Relaxed structures from a DFT study of S on C's site at the coherent twin boundary on (111) in C (Fd-3m)

They can include metastable forms and reference structures, such as a clean host or a free molecule. Learned potentials proposed many of the starting structures, and made any amorphous part.

A guest at one site (C431S), relaxed in r2SCAN:
432
Lattice="7.5515 -4.3599 0 0 8.7197 0 0 0 37.0507" pbc="T T T"
S 0 8.545 0.092
C 3.769 -2.151 1.52
C 2.521 0.034 1.537
C 5.04 0.032 1.519
C 3.783 2.209 1.52
C 6.323 2.234 1.494
C 0 4.389 1.516
C 2.513 4.392 1.519
C 5.031 4.394 1.537
C 1.229 6.594 1.494
C 6.288 -2.137 1.553
C 1.265 2.223 1.553
C 0 0.183 1.775
C 5.028 -2.869 2.049
C 3.778 -0.692 2.041
C 6.29 -0.683 2.044
C 2.524 1.491 2.049
C 5.046 1.499 2.025
C 1.263 3.677 2.044
C 3.774 3.668 2.041
C 0 5.858 2.022
C 2.507 5.858 2.025
C 1.261 -0.659 2.095
C 6.291 3.701 2.095
C 0 1.571 2.156
C 5.031 -2.86 3.595
C 1.269 -0.677 3.618
C 3.779 -0.684 3.588
C 6.293 -0.675 3.596
C 2.521 1.5 3.595
C 5.04 1.501 3.581
C 1.26 3.685 3.596
C 3.774 3.676 3.588
C 6.283 3.683 3.618
C 0 5.862 3.579
C 2.512 5.861 3.581
C 0 1.551 3.659
C 6.29 -3.574 4.13
C 2.522 -1.408 4.112
C 5.034 -1.406 4.106
C 1.263 0.786 4.13
C 3.78 0.772 4.1
C 6.294 0.777 4.099
C 0 2.978 4.144
C 2.518 2.954 4.106
C 5.03 2.952 4.112
C 1.259 5.137 4.099
C 3.772 5.132 4.1
C 0 7.313 4.111
C 5.035 -1.408 5.648
C 3.779 0.771 5.645
C 6.294 0.774 5.646
C 2.518 2.952 5.648
C 1.259 5.134 5.646
C 3.774 5.131 5.645
C 0 7.31 5.65
C 6.29 -3.584 5.659
C 2.521 -1.411 5.65
C 1.263 0.776 5.659
C 5.031 2.949 5.65
C 0 2.969 5.668
C 3.777 -2.137 6.162
C 6.292 -2.131 6.17
C 0 0.045 6.164
C 2.521 0.044 6.163
C 5.036 0.045 6.16
C 1.26 2.229 6.17
C 3.775 2.223 6.162
C 6.292 2.224 6.162
C 0 4.412 6.171
C 2.517 4.404 6.16
C 5.032 4.404 6.163
C 1.26 6.584 6.162
C 3.777 -2.141 7.7
C 6.292 -2.138 7.704
C 0 0.039 7.701
C 2.52 0.039 7.7
C 5.035 0.04 7.699
C 1.26 2.222 7.704
C 3.775 2.218 7.7
C 6.293 2.22 7.7
C 0 4.405 7.705
C 2.517 4.4 7.699
C 5.033 4.399 7.7
C 1.26 6.579 7.7
C 5.034 -2.869 8.218
C 1.26 -0.689 8.216
C 3.777 -0.689 8.216
C 6.293 -0.686 8.219
C 0 1.492 8.218
C 2.518 1.491 8.218
C 5.034 1.491 8.216
C 1.259 3.673 8.219
C 3.775 3.671 8.216
C 6.293 3.671 8.216
C 0 5.853 8.219
C 2.518 5.851 8.216
C 5.034 -2.875 9.78
C 1.259 -0.695 9.779
C 3.777 -0.695 9.779
C 6.293 -0.694 9.78
C 0 1.485 9.78
C 2.518 1.485 9.78
C 5.035 1.485 9.779
C 1.259 3.666 9.78
C 3.776 3.665 9.779
C 6.293 3.665 9.779
C 0 5.846 9.781
C 2.518 5.845 9.779
C 3.776 -2.15 10.296
C 6.293 -2.149 10.296
C 0 0.03 10.295
C 2.518 0.03 10.296
C 5.035 0.03 10.296
C 1.259 2.21 10.296
C 3.776 2.21 10.296
C 6.293 2.211 10.296
C 0 4.391 10.297
C 2.518 4.39 10.296
C 5.034 4.39 10.296
C 1.259 6.57 10.296
C 3.776 -2.155 11.833
C 6.293 -2.155 11.833
C 0 0.025 11.833
C 2.518 0.025 11.833
C 5.035 0.025 11.833
C 1.259 2.205 11.833
C 3.776 2.205 11.833
C 6.293 2.205 11.833
C 0 4.385 11.833
C 2.518 4.385 11.833
C 5.035 4.384 11.833
C 1.259 6.565 11.833
C 6.293 -3.61 12.345
C 2.518 -1.43 12.346
C 5.035 -1.43 12.346
C 1.259 0.75 12.345
C 3.776 0.75 12.346
C 6.293 0.75 12.346
C 0 2.93 12.346
C 2.518 2.93 12.346
C 5.035 2.93 12.346
C 1.259 5.11 12.346
C 3.776 5.11 12.346
C 0 7.289 12.346
C 6.293 -3.616 13.884
C 2.518 -1.436 13.884
C 5.035 -1.436 13.884
C 1.259 0.744 13.884
C 3.776 0.744 13.884
C 6.293 0.744 13.884
C 0 2.924 13.884
C 2.518 2.924 13.884
C 5.035 2.924 13.884
C 1.259 5.104 13.884
C 3.776 5.104 13.884
C 0 7.284 13.884
C 5.035 -2.891 14.396
C 1.259 -0.711 14.396
C 3.776 -0.711 14.396
C 6.293 -0.711 14.396
C 0 1.469 14.396
C 2.518 1.469 14.396
C 5.035 1.469 14.396
C 1.259 3.649 14.396
C 3.776 3.649 14.396
C 6.293 3.649 14.396
C 0 5.829 14.396
C 2.518 5.829 14.396
C 5.035 -2.896 15.935
C 1.259 -0.717 15.935
C 3.776 -0.717 15.935
C 6.293 -0.717 15.935
C 0 1.463 15.935
C 2.518 1.463 15.935
C 5.035 1.463 15.935
C 1.259 3.643 15.935
C 3.776 3.643 15.935
C 6.293 3.643 15.935
C 0 5.823 15.935
C 2.518 5.823 15.935
C 3.776 -2.172 16.447
C 6.293 -2.172 16.447
C 0 0.008 16.447
C 2.518 0.008 16.447
C 5.035 0.008 16.447
C 1.259 2.188 16.447
C 3.776 2.188 16.447
C 6.293 2.188 16.447
C 0 4.368 16.447
C 2.518 4.368 16.447
C 5.035 4.368 16.447
C 1.259 6.548 16.447
C 3.776 -2.177 17.986
C 6.293 -2.177 17.986
C 0 0.003 17.986
C 2.518 0.003 17.986
C 5.035 0.003 17.986
C 1.259 2.183 17.986
C 3.776 2.183 17.986
C 6.293 2.183 17.986
C 0 4.363 17.986
C 2.518 4.363 17.986
C 5.035 4.363 17.986
C 1.259 6.543 17.986
C 6.293 -3.632 18.498
C 2.518 -1.452 18.498
C 5.035 -1.452 18.498
C 1.259 0.728 18.498
C 3.776 0.728 18.498
C 6.293 0.728 18.498
C 0 2.908 18.498
C 2.518 2.908 18.498
C 5.035 2.908 18.498
C 1.259 5.088 18.498
C 3.776 5.088 18.498
C 0 7.268 18.498
C 5.035 -1.458 20.037
C 1.259 0.722 20.037
C 3.776 0.722 20.037
C 6.293 0.722 20.037
C 0 2.902 20.037
C 2.518 2.902 20.037
C 5.035 2.902 20.037
C 1.259 5.082 20.037
C 3.776 5.082 20.037
C 6.293 5.082 20.037
C 0 7.262 20.037
C 2.518 7.262 20.037
C 3.776 -0.733 20.549
C 6.293 -0.733 20.549
C 0 1.447 20.549
C 2.518 1.447 20.549
C 5.035 1.447 20.549
C 1.259 3.627 20.549
C 3.776 3.627 20.549
C 6.293 3.627 20.549
C 0 5.807 20.549
C 2.518 5.807 20.549
C 5.035 5.807 20.549
C 1.259 7.987 20.549
C 3.776 -0.738 22.087
C 6.293 -0.738 22.087
C 0 1.441 22.087
C 2.518 1.441 22.087
C 5.035 1.441 22.087
C 1.259 3.621 22.087
C 3.776 3.621 22.087
C 6.293 3.621 22.087
C 0 5.801 22.088
C 2.518 5.801 22.087
C 5.035 5.801 22.087
C 1.259 7.981 22.087
C 6.293 -2.193 22.6
C 2.518 -0.014 22.6
C 5.035 -0.014 22.6
C 1.259 2.166 22.6
C 3.776 2.166 22.6
C 6.293 2.166 22.6
C 0 4.346 22.6
C 2.518 4.346 22.6
C 5.035 4.346 22.6
C 1.259 6.526 22.6
C 3.776 6.526 22.6
C 0 8.706 22.6
C 6.293 -2.199 24.138
C 2.518 -0.019 24.138
C 5.035 -0.019 24.138
C 1.259 2.161 24.138
C 3.776 2.161 24.138
C 6.293 2.161 24.138
C 0 4.341 24.138
C 2.518 4.341 24.138
C 5.035 4.341 24.138
C 1.259 6.521 24.138
C 3.776 6.521 24.138
C 0 8.701 24.138
C 5.035 -1.474 24.651
C 1.259 0.706 24.651
C 3.776 0.706 24.651
C 6.293 0.706 24.651
C 0 2.886 24.651
C 2.518 2.886 24.651
C 5.035 2.886 24.651
C 1.259 5.066 24.651
C 3.776 5.066 24.651
C 6.293 5.066 24.651
C 0 7.246 24.651
C 2.518 7.246 24.651
C 5.035 -1.48 26.188
C 1.259 0.7 26.188
C 3.776 0.7 26.188
C 6.293 0.7 26.188
C 0 2.88 26.188
C 2.518 2.88 26.188
C 5.035 2.88 26.188
C 1.259 5.06 26.188
C 3.776 5.06 26.188
C 6.293 5.06 26.188
C 0 7.24 26.188
C 2.518 7.24 26.188
C 3.776 -0.755 26.704
C 6.293 -0.755 26.704
C 0 1.424 26.704
C 2.518 1.425 26.704
C 5.035 1.425 26.704
C 1.259 3.605 26.704
C 3.776 3.605 26.704
C 6.293 3.605 26.704
C 0 5.785 26.704
C 2.518 5.785 26.704
C 5.035 5.785 26.704
C 1.259 7.965 26.704
C 3.777 -0.761 28.267
C 6.293 -0.762 28.266
C 0 1.418 28.265
C 2.518 1.419 28.267
C 5.035 1.419 28.266
C 1.259 3.598 28.266
C 3.776 3.599 28.267
C 6.293 3.599 28.267
C 0 5.779 28.267
C 2.518 5.779 28.266
C 5.035 5.779 28.267
C 1.259 7.959 28.267
C 5.035 -1.49 28.784
C 1.259 0.69 28.783
C 3.777 0.691 28.783
C 6.293 0.69 28.782
C 0 2.867 28.781
C 2.517 2.87 28.784
C 5.034 2.871 28.783
C 1.259 5.05 28.782
C 3.776 5.051 28.783
C 6.293 5.05 28.783
C 0 7.231 28.783
C 2.519 7.231 28.783
C 5.035 -1.495 30.322
C 1.26 0.685 30.321
C 3.777 0.686 30.321
C 6.293 0.683 30.317
C 0 2.861 30.316
C 2.517 2.865 30.322
C 5.033 2.866 30.32
C 1.259 5.043 30.317
C 3.775 5.046 30.321
C 6.293 5.045 30.321
C 0 7.225 30.32
C 2.519 7.226 30.32
C 6.294 -2.225 30.835
C 2.52 -0.041 30.833
C 5.035 -0.043 30.834
C 1.259 2.135 30.835
C 3.775 2.138 30.835
C 6.291 2.136 30.829
C 0 4.308 30.824
C 2.517 4.317 30.834
C 5.032 4.319 30.833
C 1.261 6.496 30.829
C 3.777 6.498 30.835
C 0 8.678 30.834
C 6.293 -2.229 32.378
C 2.521 -0.045 32.372
C 5.035 -0.047 32.374
C 1.26 2.131 32.378
C 3.776 2.135 32.376
C 6.291 2.128 32.363
C 0 4.299 32.353
C 2.517 4.313 32.374
C 5.031 4.315 32.372
C 1.261 6.488 32.363
C 3.777 6.495 32.376
C 0 8.674 32.374
C 0 5.738 32.849
C 3.779 -0.771 32.89
C 6.293 -0.779 32.885
C 0 1.404 32.897
C 2.519 1.407 32.891
C 5.034 1.406 32.886
C 1.259 3.581 32.885
C 3.774 3.589 32.89
C 6.287 3.587 32.876
C 2.519 5.766 32.886
C 5.033 5.767 32.891
C 1.265 7.947 32.876
C 3.779 -0.77 34.435
C 6.292 -0.779 34.43
C 0 1.405 34.45
C 2.522 1.408 34.436
C 5.035 1.406 34.428
C 1.261 3.581 34.43
C 3.773 3.59 34.435
C 6.288 3.574 34.406
C 0 5.725 34.357
C 2.518 5.766 34.428
C 5.03 5.767 34.436
C 1.265 7.933 34.406
C 0 7.153 34.828
C 6.293 0.669 34.927
C 5.031 2.864 34.941
C 1.26 5.029 34.927
C 2.521 7.224 34.941
C 5.036 -1.496 34.954
C 1.263 0.676 34.951
C 3.781 0.686 34.953
C 0 2.862 34.957
C 2.516 2.864 34.954
C 3.771 5.045 34.953
C 6.289 5.036 34.951
C 0 7.064 36.265
C 5.03 -1.475 36.508
C 1.345 0.719 36.5
C 3.797 0.703 36.505
C 6.289 0.681 36.482
C 0 2.874 36.508
C 2.522 2.885 36.508
C 5.034 2.88 36.485
C 1.263 5.041 36.482
C 3.755 5.063 36.505
C 6.207 5.079 36.5
C 2.518 7.24 36.485
C 6.289 -2.191 37.039
C 2.55 -0.018 37.027
C 5.041 -0.019 37.016
C 6.294 2.129 36.96
C 1.263 2.168 37.039
C 3.782 2.165 37.019
C 0 4.338 37.014
C 2.511 4.341 37.016
C 5.003 4.342 37.027
C 1.258 6.489 36.96
C 3.77 6.525 37.019

A guest at one site (C431S), relaxed in r2SCAN:
432
Lattice="7.5515 -4.3599 0 0 8.7197 0 0 0 37.0507" pbc="T T T"
C 3.771 -2.177 1.522
C 6.286 -2.18 1.527
C 2.522 0.006 1.527
C 5.035 0 1.522
C 1.267 2.179 1.527
C 3.782 2.183 1.522
C 6.298 2.173 1.527
C 0.001 4.353 1.522
C 2.518 4.36 1.522
C 5.031 4.366 1.527
C 1.256 6.533 1.527
C 0.001 0 1.686
C 5.031 -2.905 2.039
C 3.776 -0.726 2.04
C 6.293 -0.728 2.04
C 2.522 1.455 2.039
C 5.037 1.453 2.04
C 1.26 3.631 2.04
C 3.777 3.634 2.04
C 0.001 5.808 2.039
C 2.516 5.813 2.04
C 1.259 -0.727 2.062
C 0.001 1.453 2.063
C 6.294 3.633 2.063
C 5.033 -2.906 3.584
C 1.272 -0.734 3.597
C 3.778 -0.728 3.585
C 6.294 -0.726 3.585
C 0.001 1.468 3.597
C 2.52 1.454 3.584
C 5.034 1.452 3.585
C 1.26 3.634 3.585
C 3.776 3.632 3.585
C 6.281 3.626 3.597
C 0.001 5.81 3.584
C 2.519 5.812 3.585
C 6.291 -3.632 4.101
C 2.524 -1.457 4.107
C 5.035 -1.453 4.097
C 1.262 0.728 4.101
C 3.777 0.726 4.097
C 6.293 0.726 4.097
C 0.001 2.913 4.107
C 2.518 2.907 4.097
C 5.029 2.903 4.107
C 1.26 5.086 4.097
C 3.776 5.086 4.097
C 0.001 7.263 4.101
C 6.293 -3.633 5.64
C 2.522 -1.456 5.643
C 5.036 -1.453 5.639
C 1.261 0.727 5.64
C 3.777 0.726 5.639
C 6.293 0.727 5.639
C 0.001 2.911 5.643
C 2.518 2.906 5.639
C 5.031 2.904 5.643
C 1.26 5.086 5.639
C 3.777 5.086 5.639
C 0.001 7.265 5.64
C 3.778 -2.181 6.155
C 6.294 -2.179 6.154
C 0.001 0 6.152
C 2.519 -0.001 6.153
C 5.035 0 6.152
C 1.26 2.181 6.154
C 3.775 2.179 6.155
C 6.293 2.179 6.154
C 0.001 4.361 6.155
C 2.518 4.36 6.152
C 5.034 4.359 6.154
C 1.26 6.539 6.154
C 3.778 -2.181 7.692
C 6.294 -2.18 7.692
C 0.001 0 7.691
C 2.518 0 7.692
C 5.035 0 7.691
C 1.26 2.18 7.692
C 3.775 2.179 7.692
C 6.294 2.179 7.692
C 0.001 4.361 7.692
C 2.518 4.36 7.691
C 5.035 4.359 7.692
C 1.26 6.539 7.692
C 5.036 -2.907 8.209
C 1.26 -0.727 8.208
C 3.777 -0.727 8.208
C 6.294 -0.727 8.208
C 0.001 1.453 8.208
C 2.518 1.453 8.209
C 5.035 1.453 8.208
C 1.259 3.633 8.208
C 3.776 3.633 8.208
C 6.294 3.633 8.208
C 0.001 5.813 8.209
C 2.518 5.813 8.208
C 5.036 -2.907 9.772
C 1.26 -0.727 9.772
C 3.777 -0.727 9.772
C 6.294 -0.727 9.772
C 0.001 1.453 9.772
C 2.518 1.453 9.772
C 5.035 1.453 9.772
C 1.26 3.633 9.772
C 3.777 3.633 9.772
C 6.294 3.633 9.772
C 0.001 5.813 9.772
C 2.518 5.813 9.772
C 3.777 -2.18 10.289
C 6.294 -2.18 10.289
C 0.001 0 10.288
C 2.518 0 10.289
C 5.035 0 10.289
C 1.259 2.18 10.289
C 3.777 2.18 10.289
C 6.294 2.18 10.289
C 0.001 4.36 10.289
C 2.518 4.36 10.289
C 5.035 4.359 10.289
C 1.26 6.54 10.289
C 3.777 -2.18 11.827
C 6.294 -2.18 11.827
C 0.001 0 11.826
C 2.518 0 11.827
C 5.035 0 11.827
C 1.259 2.18 11.827
C 3.777 2.18 11.827
C 6.294 2.18 11.827
C 0.001 4.36 11.827
C 2.518 4.36 11.827
C 5.035 4.359 11.827
C 1.26 6.54 11.827
C 6.294 -3.634 12.34
C 2.518 -1.454 12.34
C 5.035 -1.454 12.34
C 1.26 0.726 12.34
C 3.777 0.726 12.34
C 6.294 0.726 12.34
C 0.001 2.906 12.34
C 2.518 2.906 12.34
C 5.035 2.906 12.34
C 1.26 5.086 12.34
C 3.777 5.086 12.34
C 0.001 7.266 12.34
C 6.294 -3.634 13.879
C 2.518 -1.454 13.879
C 5.035 -1.454 13.879
C 1.26 0.726 13.879
C 3.777 0.726 13.879
C 6.294 0.726 13.879
C 0.001 2.906 13.879
C 2.518 2.906 13.879
C 5.035 2.906 13.879
C 1.26 5.086 13.879
C 3.777 5.086 13.879
C 0.001 7.266 13.879
C 5.035 -2.907 14.392
C 1.26 -0.727 14.392
C 3.777 -0.727 14.392
C 6.294 -0.727 14.392
C 0.001 1.453 14.392
C 2.518 1.453 14.392
C 5.035 1.453 14.392
C 1.26 3.633 14.392
C 3.777 3.633 14.392
C 6.294 3.633 14.392
C 0.001 5.813 14.392
C 2.518 5.813 14.392
C 5.035 -2.907 15.932
C 1.26 -0.727 15.932
C 3.777 -0.727 15.932
C 6.294 -0.727 15.932
C 0.001 1.453 15.932
C 2.518 1.453 15.932
C 5.035 1.453 15.932
C 1.26 3.633 15.932
C 3.777 3.633 15.932
C 6.294 3.633 15.932
C 0.001 5.813 15.932
C 2.518 5.813 15.932
C 3.777 -2.18 16.445
C 6.294 -2.18 16.445
C 0.001 0 16.445
C 2.518 0 16.445
C 5.035 0 16.445
C 1.26 2.18 16.445
C 3.777 2.18 16.445
C 6.294 2.18 16.445
C 0.001 4.36 16.445
C 2.518 4.36 16.445
C 5.035 4.36 16.445
C 1.26 6.539 16.445
C 3.777 -2.18 17.984
C 6.294 -2.18 17.984
C 0.001 0 17.984
C 2.518 0 17.984
C 5.035 0 17.984
C 1.26 2.18 17.984
C 3.777 2.18 17.984
C 6.294 2.18 17.984
C 0.001 4.36 17.984
C 2.518 4.36 17.984
C 5.035 4.36 17.984
C 1.26 6.539 17.984
C 6.294 -3.634 18.497
C 2.518 -1.454 18.497
C 5.035 -1.454 18.497
C 1.26 0.726 18.497
C 3.777 0.726 18.497
C 6.294 0.726 18.497
C 0.001 2.906 18.497
C 2.518 2.906 18.497
C 5.035 2.906 18.497
C 1.26 5.086 18.497
C 3.777 5.086 18.497
C 0.001 7.266 18.497
C 6.294 -3.634 20.037
C 2.518 -1.454 20.037
C 5.035 -1.454 20.037
C 1.26 0.726 20.037
C 3.777 0.726 20.037
C 6.294 0.726 20.037
C 0.001 2.906 20.037
C 2.518 2.906 20.037
C 5.035 2.906 20.037
C 1.26 5.086 20.037
C 3.777 5.086 20.037
C 0.001 7.266 20.037
C 5.035 -2.907 20.55
C 1.26 -0.727 20.55
C 3.777 -0.727 20.55
C 6.294 -0.727 20.55
C 0.001 1.453 20.55
C 2.518 1.453 20.55
C 5.035 1.453 20.55
C 1.26 3.633 20.55
C 3.777 3.633 20.55
C 6.294 3.633 20.55
C 0.001 5.813 20.55
C 2.518 5.813 20.55
C 5.035 -2.907 22.089
C 1.26 -0.727 22.089
C 3.777 -0.727 22.089
C 6.294 -0.727 22.089
C 0.001 1.453 22.089
C 2.518 1.453 22.089
C 5.035 1.453 22.089
C 1.26 3.633 22.089
C 3.777 3.633 22.089
C 6.294 3.633 22.089
C 0.001 5.813 22.089
C 2.518 5.813 22.089
C 3.777 -2.18 22.602
C 6.294 -2.18 22.602
C 0.001 0 22.602
C 2.518 0 22.602
C 5.035 0 22.602
C 1.26 2.18 22.602
C 3.777 2.18 22.602
C 6.294 2.18 22.602
C 0.001 4.36 22.602
C 2.518 4.36 22.602
C 5.035 4.36 22.602
C 1.26 6.539 22.602
C 3.777 -2.18 24.142
C 6.294 -2.18 24.142
C 0.001 0 24.142
C 2.518 0 24.142
C 5.035 0 24.142
C 1.26 2.18 24.142
C 3.777 2.18 24.142
C 6.294 2.18 24.142
C 0.001 4.36 24.142
C 2.518 4.36 24.142
C 5.035 4.36 24.142
C 1.26 6.539 24.142
C 6.294 -3.634 24.655
C 2.518 -1.454 24.655
C 5.035 -1.454 24.655
C 1.26 0.726 24.655
C 3.777 0.726 24.655
C 6.294 0.726 24.655
C 0.001 2.906 24.655
C 2.518 2.906 24.655
C 5.035 2.906 24.655
C 1.26 5.086 24.655
C 3.777 5.086 24.655
C 0.001 7.266 24.655
C 6.294 -3.634 26.193
C 2.518 -1.454 26.193
C 5.035 -1.454 26.193
C 1.26 0.726 26.193
C 3.777 0.726 26.193
C 6.294 0.726 26.193
C 0.001 2.906 26.193
C 2.518 2.906 26.193
C 5.035 2.906 26.193
C 1.26 5.086 26.193
C 3.777 5.086 26.193
C 0.001 7.266 26.193
C 5.035 -2.907 26.71
C 1.259 -0.727 26.71
C 3.777 -0.727 26.71
C 6.294 -0.727 26.71
C 0.001 1.453 26.71
C 2.518 1.453 26.71
C 5.035 1.453 26.71
C 1.26 3.633 26.71
C 3.777 3.633 26.71
C 6.294 3.633 26.71
C 0.001 5.813 26.71
C 2.518 5.813 26.71
C 5.035 -2.907 28.274
C 1.259 -0.727 28.273
C 3.777 -0.727 28.273
C 6.294 -0.727 28.273
C 0.001 1.453 28.273
C 2.518 1.453 28.274
C 5.036 1.453 28.273
C 1.26 3.633 28.273
C 3.777 3.633 28.273
C 6.294 3.633 28.273
C 0.001 5.813 28.274
C 2.518 5.813 28.273
C 6.294 -3.634 28.791
C 2.517 -1.453 28.789
C 5.035 -1.454 28.79
C 1.259 0.726 28.791
C 3.777 0.726 28.79
C 6.294 0.726 28.79
C 0.001 2.905 28.789
C 2.518 2.906 28.79
C 5.036 2.907 28.789
C 1.26 5.086 28.79
C 3.777 5.086 28.79
C 0.001 7.267 28.791
C 6.294 -3.634 30.33
C 2.517 -1.453 30.326
C 5.035 -1.453 30.328
C 1.259 0.726 30.33
C 3.778 0.727 30.328
C 6.294 0.725 30.328
C 0.001 2.905 30.326
C 2.519 2.907 30.328
C 5.037 2.907 30.326
C 1.26 5.085 30.328
C 3.776 5.087 30.328
C 0.001 7.266 30.33
C 3.773 -2.178 30.838
C 6.294 -2.18 30.842
C 0.001 0 30.846
C 2.518 0 30.842
C 5.035 0 30.842
C 1.26 2.179 30.842
C 3.78 2.182 30.838
C 6.294 2.18 30.842
C 0.001 4.355 30.838
C 2.518 4.36 30.842
C 5.035 4.36 30.842
C 1.259 6.539 30.842
C 3.771 -2.177 32.374
C 6.291 -2.18 32.382
C 0.001 0 32.39
C 2.52 0.001 32.382
C 5.035 0 32.382
C 1.262 2.18 32.382
C 3.783 2.183 32.374
C 6.295 2.177 32.382
C 0.001 4.353 32.374
C 2.518 4.36 32.382
C 5.034 4.361 32.382
C 1.259 6.537 32.382
C 5.023 -2.9 32.884
C 1.262 -0.728 32.901
C 3.775 -0.725 32.895
C 6.293 -0.729 32.895
C 0.001 1.455 32.901
C 2.531 1.46 32.884
C 5.038 1.453 32.895
C 1.261 3.63 32.895
C 3.778 3.635 32.895
C 6.292 3.632 32.901
C 0.001 5.798 32.884
C 2.516 5.813 32.895
C 5.006 -2.89 34.41
C 1.268 -0.732 34.447
C 3.776 -0.722 34.439
C 6.29 -0.73 34.439
C 0.001 1.462 34.447
C 2.547 1.47 34.41
C 5.04 1.451 34.439
C 1.263 3.63 34.439
C 3.778 3.637 34.439
C 6.286 3.628 34.447
C 0.001 5.779 34.41
C 2.514 5.811 34.439
C 6.253 -3.61 34.933
C 5.026 -1.447 34.95
C 3.787 0.731 34.95
C 6.293 0.715 34.95
C 1.301 0.75 34.933
C 2.527 2.912 34.95
C 1.26 5.075 34.95
C 3.767 5.091 34.95
C 0.001 7.218 34.933
C 2.521 -1.455 34.956
C 0.001 2.91 34.956
C 5.032 2.905 34.956
C 6.124 -3.535 36.469
C 2.519 -1.454 36.502
C 5.017 -1.433 36.504
C 3.804 0.732 36.504
C 6.285 0.7 36.504
C 1.429 0.824 36.468
C 0.001 2.907 36.502
C 2.537 2.927 36.504
C 5.035 2.906 36.502
C 1.268 5.06 36.504
C 3.75 5.092 36.504
C 0.001 7.07 36.468
S 0.001 0 36.743
C 3.767 -2.175 37.023
C 6.259 -2.145 37.032
C 2.566 0.012 37.032
C 5.035 0 37.02
C 6.281 2.132 37.032
C 1.294 2.214 37.032
C 3.786 2.185 37.023
C 0.001 4.348 37.023
C 2.518 4.359 37.02
C 4.988 4.372 37.032
C 1.272 6.492 37.032
